Relaxed structures from a DFT study of CHCHC adsorbed on Ni(111)

They can include metastable forms and reference structures, such as a clean host or a free molecule. Learned potentials proposed many of the starting structures, and made any amorphous part.

A slab (C3H2Ni64, net moment 37.5 μB), relaxed in rev-vdW-DF2 with the first 32 atoms held:
69
Lattice="9.8909 0 0 -4.9455 8.5658 0 0 0 22.5" pbc="T T F"
Ni 0 0 6
Ni 2.473 0 6
Ni 4.946 0 6
Ni 7.418 0 6
Ni -1.236 2.141 6
Ni 1.236 2.141 6
Ni 3.709 2.141 6
Ni 6.182 2.141 6
Ni -2.473 4.283 6
Ni 0 4.283 6
Ni 2.473 4.283 6
Ni 4.946 4.283 6
Ni -3.709 6.424 6
Ni -1.236 6.424 6
Ni 1.236 6.424 6
Ni 3.709 6.424 6
Ni 0 1.428 8.019
Ni 2.473 1.428 8.019
Ni 4.946 1.428 8.019
Ni 7.418 1.428 8.019
Ni -1.236 3.569 8.019
Ni 1.236 3.569 8.019
Ni 3.709 3.569 8.019
Ni 6.182 3.569 8.019
Ni -2.473 5.71 8.019
Ni 0 5.71 8.019
Ni 2.473 5.71 8.019
Ni 4.946 5.71 8.019
Ni -3.709 7.852 8.019
Ni -1.236 7.852 8.019
Ni 1.236 7.852 8.019
Ni 3.709 7.852 8.019
Ni 1.234 0.713 10.027
Ni 3.715 0.71 10.042
Ni 6.187 0.709 10.04
Ni 8.643 0.705 10.046
Ni 0.008 2.849 10.026
Ni 7.425 2.845 10.021
Ni 4.942 2.85 10.022
Ni -1.23 4.986 10.021
Ni 1.245 5.002 10.044
Ni 3.709 4.992 10.03
Ni 6.186 4.988 10.032
Ni -2.466 7.137 10.026
Ni 0.005 7.134 10.033
Ni 2.471 7.137 10.038
Ni 4.948 7.138 10.027
Ni 2.489 2.842 10.053
Ni -1.228 2.138 12.019
Ni 1.241 2.14 12.03
Ni -2.459 4.277 12.023
Ni 0.007 4.272 12.027
Ni 2.475 4.278 12.03
Ni 4.948 4.316 12.031
Ni -1.27 6.366 12.011
Ni 3.74 6.41 12.019
Ni 6.183 6.42 12.029
Ni -2.527 8.55 12.017
Ni 4.942 8.565 12.032
Ni 6.205 2.198 12.05
Ni 1.253 6.406 12.093
Ni -0.08 8.464 12.081
Ni 2.503 8.543 12.126
Ni 3.71 2.162 12.159
C 5.027 1.45 13.219
C 1.346 7.976 13.532
C 5.334 0.343 14.054
H 1.549 7.109 14.195
H 4.767 0.131 14.971

A slab (C3H2Ni64, net moment 37.8 μB), relaxed in rev-vdW-DF2 with the first 32 atoms held:
69
Lattice="9.8909 0 0 -4.9455 8.5658 0 0 0 22.5" pbc="T T F"
Ni 0 0 6
Ni 2.473 0 6
Ni 4.946 0 6
Ni 7.418 0 6
Ni -1.236 2.141 6
Ni 1.236 2.141 6
Ni 3.709 2.141 6
Ni 6.182 2.141 6
Ni -2.473 4.283 6
Ni 0 4.283 6
Ni 2.473 4.283 6
Ni 4.946 4.283 6
Ni -3.709 6.424 6
Ni -1.236 6.424 6
Ni 1.236 6.424 6
Ni 3.709 6.424 6
Ni 0 1.428 8.019
Ni 2.473 1.428 8.019
Ni 4.946 1.428 8.019
Ni 7.418 1.428 8.019
Ni -1.236 3.569 8.019
Ni 1.236 3.569 8.019
Ni 3.709 3.569 8.019
Ni 6.182 3.569 8.019
Ni -2.473 5.71 8.019
Ni 0 5.71 8.019
Ni 2.473 5.71 8.019
Ni 4.946 5.71 8.019
Ni -3.709 7.852 8.019
Ni -1.236 7.852 8.019
Ni 1.236 7.852 8.019
Ni 3.709 7.852 8.019
Ni 3.714 0.72 10.021
Ni 6.187 0.72 10.049
Ni 8.664 0.711 10.03
Ni 0 2.85 10.024
Ni 7.415 2.847 10.034
Ni 2.472 2.855 10.027
Ni 4.951 2.852 10.036
Ni -1.237 4.997 10.024
Ni 1.238 4.996 10.021
Ni 3.722 4.989 10.043
Ni 6.182 4.993 10.041
Ni -2.464 7.144 10.041
Ni 0.002 7.134 10.013
Ni 2.476 7.138 10.031
Ni 4.955 7.137 10.03
Ni 1.257 0.706 10.05
Ni 8.655 2.133 12.029
Ni 1.191 2.153 12.017
Ni -2.441 4.283 12.016
Ni 0.003 4.28 12.023
Ni 2.439 4.331 12.017
Ni -3.702 6.422 12.03
Ni -1.225 6.389 12.025
Ni 1.251 6.418 12.024
Ni 3.726 6.425 12.032
Ni 0.053 8.514 12.044
Ni -4.932 8.558 12.036
Ni 2.503 8.555 12.029
Ni 3.642 2.237 12.075
Ni 6.215 2.152 12.134
Ni 4.963 4.289 12.098
Ni -2.467 8.544 12.153
C 3.798 0.68 13.205
C 5.063 2.709 13.547
C 4.102 1.776 14.057
H 5.266 3.571 14.215
H 3.531 1.977 14.974

A slab (C3H2Ni64, net moment 37.5 μB), relaxed in rev-vdW-DF2 with the first 32 atoms held:
69
Lattice="9.8909 0 0 -4.9455 8.5658 0 0 0 22.5" pbc="T T F"
Ni 0 0 6
Ni 2.473 0 6
Ni 4.946 0 6
Ni 7.418 0 6
Ni -1.236 2.141 6
Ni 1.236 2.141 6
Ni 3.709 2.141 6
Ni 6.182 2.141 6
Ni -2.473 4.283 6
Ni 0 4.283 6
Ni 2.473 4.283 6
Ni 4.946 4.283 6
Ni -3.709 6.424 6
Ni -1.236 6.424 6
Ni 1.236 6.424 6
Ni 3.709 6.424 6
Ni 0 1.428 8.019
Ni 2.473 1.428 8.019
Ni 4.946 1.428 8.019
Ni 7.418 1.428 8.019
Ni -1.236 3.569 8.019
Ni 1.236 3.569 8.019
Ni 3.709 3.569 8.019
Ni 6.182 3.569 8.019
Ni -2.473 5.71 8.019
Ni 0 5.71 8.019
Ni 2.473 5.71 8.019
Ni 4.946 5.71 8.019
Ni -3.709 7.852 8.019
Ni -1.236 7.852 8.019
Ni 1.236 7.852 8.019
Ni 3.709 7.852 8.019
Ni 1.241 0.708 10.031
Ni 3.716 0.72 10.034
Ni 6.19 0.716 10.041
Ni 8.661 0.706 10.03
Ni 2.488 2.849 10.047
Ni 7.417 2.847 10.042
Ni 0.011 2.853 10.032
Ni 4.952 2.852 10.037
Ni -1.227 4.996 10.021
Ni 1.242 4.999 10.011
Ni 3.721 4.99 10.021
Ni 6.192 4.995 10.029
Ni -2.466 7.141 10.024
Ni 0.011 7.14 10.023
Ni 2.485 7.129 10.041
Ni 4.939 7.124 10.049
Ni 2.483 0.004 12.029
Ni -1.224 2.125 12.031
Ni 1.231 2.121 12.03
Ni -2.397 4.284 12.017
Ni 0.004 4.276 12.024
Ni 2.417 4.263 12.041
Ni -1.224 6.423 12.022
Ni 1.216 6.434 12.025
Ni -3.659 6.456 12.015
Ni 0.003 8.538 12.016
Ni -4.94 8.559 12.037
Ni 2.485 8.562 12.029
Ni 3.722 2.106 12.134
Ni 6.199 2.124 12.098
Ni 5.077 4.295 12.08
Ni 3.708 6.434 12.152
C 3.643 4.941 13.204
C 4.774 2.834 13.546
C 4.434 4.128 14.06
H 5.421 2.227 14.211
H 4.886 4.52 14.981

A slab (C3H2Ni64, net moment 37.7 μB), relaxed in rev-vdW-DF2 with the first 32 atoms held:
69
Lattice="9.8909 0 0 -4.9455 8.5658 0 0 0 22.5" pbc="T T F"
Ni 0 0 6
Ni 2.473 0 6
Ni 4.946 0 6
Ni 7.418 0 6
Ni -1.236 2.141 6
Ni 1.236 2.141 6
Ni 3.709 2.141 6
Ni 6.182 2.141 6
Ni -2.473 4.283 6
Ni 0 4.283 6
Ni 2.473 4.283 6
Ni 4.946 4.283 6
Ni -3.709 6.424 6
Ni -1.236 6.424 6
Ni 1.236 6.424 6
Ni 3.709 6.424 6
Ni 0 1.428 8.019
Ni 2.473 1.428 8.019
Ni 4.946 1.428 8.019
Ni 7.418 1.428 8.019
Ni -1.236 3.569 8.019
Ni 1.236 3.569 8.019
Ni 3.709 3.569 8.019
Ni 6.182 3.569 8.019
Ni -2.473 5.71 8.019
Ni 0 5.71 8.019
Ni 2.473 5.71 8.019
Ni 4.946 5.71 8.019
Ni -3.709 7.852 8.019
Ni -1.236 7.852 8.019
Ni 1.236 7.852 8.019
Ni 3.709 7.852 8.019
Ni 3.717 0.704 10.026
Ni 6.187 0.706 10.027
Ni 8.665 0.708 10.031
Ni 0.011 2.847 10.021
Ni 2.481 2.853 10.042
Ni 4.951 2.853 10.026
Ni 7.43 2.854 10.032
Ni -1.226 5 10.022
Ni 1.244 4.993 10.039
Ni 3.719 4.993 10.034
Ni 6.194 4.999 10.021
Ni -2.466 7.141 10.027
Ni 0.019 7.123 10.047
Ni 2.481 7.126 10.037
Ni 4.943 7.134 10.045
Ni 1.245 0.727 10.053
Ni 7.424 0.019 12.02
Ni 3.761 2.091 12.018
Ni 6.195 2.131 12.028
Ni 8.632 2.116 12.031
Ni -2.466 4.286 12.024
Ni -0.051 4.264 12.047
Ni 5.023 4.27 12.012
Ni -3.695 6.424 12.028
Ni -1.232 6.423 12.02
Ni -4.933 8.559 12.032
Ni -2.465 8.563 12.031
Ni 0.01 8.55 12.031
Ni 2.608 4.252 12.079
Ni 1.25 6.446 12.124
Ni 3.726 6.434 12.095
Ni 1.225 2.121 12.162
C 1.184 3.615 13.22
C 2.317 5.728 13.535
C 1.994 4.43 14.055
H 2.959 6.342 14.2
H 2.462 4.045 14.971

A slab (C3H2Ni64, net moment 37.7 μB), relaxed in rev-vdW-DF2 with the first 32 atoms held:
69
Lattice="9.8909 0 0 -4.9455 8.5658 0 0 0 22.5" pbc="T T F"
Ni 0 0 6
Ni 2.473 0 6
Ni 4.946 0 6
Ni 7.418 0 6
Ni -1.236 2.141 6
Ni 1.236 2.141 6
Ni 3.709 2.141 6
Ni 6.182 2.141 6
Ni -2.473 4.283 6
Ni 0 4.283 6
Ni 2.473 4.283 6
Ni 4.946 4.283 6
Ni -3.709 6.424 6
Ni -1.236 6.424 6
Ni 1.236 6.424 6
Ni 3.709 6.424 6
Ni 0 1.428 8.019
Ni 2.473 1.428 8.019
Ni 4.946 1.428 8.019
Ni 7.418 1.428 8.019
Ni -1.236 3.569 8.019
Ni 1.236 3.569 8.019
Ni 3.709 3.569 8.019
Ni 6.182 3.569 8.019
Ni -2.473 5.71 8.019
Ni 0 5.71 8.019
Ni 2.473 5.71 8.019
Ni 4.946 5.71 8.019
Ni -3.709 7.852 8.019
Ni -1.236 7.852 8.019
Ni 1.236 7.852 8.019
Ni 3.709 7.852 8.019
Ni 1.242 0.711 10.026
Ni 3.718 0.714 10.027
Ni 6.197 0.714 10.038
Ni 8.662 0.708 10.034
Ni 0.006 2.85 10.042
Ni 4.968 2.848 10.047
Ni 2.486 2.854 10.026
Ni 7.425 2.851 10.039
Ni -1.224 4.992 10.021
Ni 3.71 4.99 10.027
Ni 6.184 4.987 10.022
Ni -2.466 7.13 10.032
Ni 0.011 7.134 10.031
Ni 2.475 7.143 10.045
Ni 4.949 7.127 10.021
Ni 1.229 4.984 10.053
Ni 1.306 2.123 12.018
Ni 3.728 2.142 12.031
Ni -2.482 4.338 12.047
Ni 2.48 4.279 12.031
Ni 4.949 4.28 12.02
Ni 1.248 6.418 12.032
Ni 3.716 6.413 12.028
Ni 6.183 6.418 12.024
Ni -1.225 6.458 12.031
Ni -4.895 8.506 12.012
Ni -2.457 8.561 12.028
Ni -0.014 8.553 12.02
Ni -1.142 2.04 12.078
Ni 6.171 2.119 12.125
Ni 2.474 8.547 12.095
Ni 0.012 4.305 12.162
C -1.303 3.592 13.219
C 7.328 1.553 13.535
C 8.29 2.483 14.055
H 7.12 0.69 14.2
H -1.032 2.271 14.97
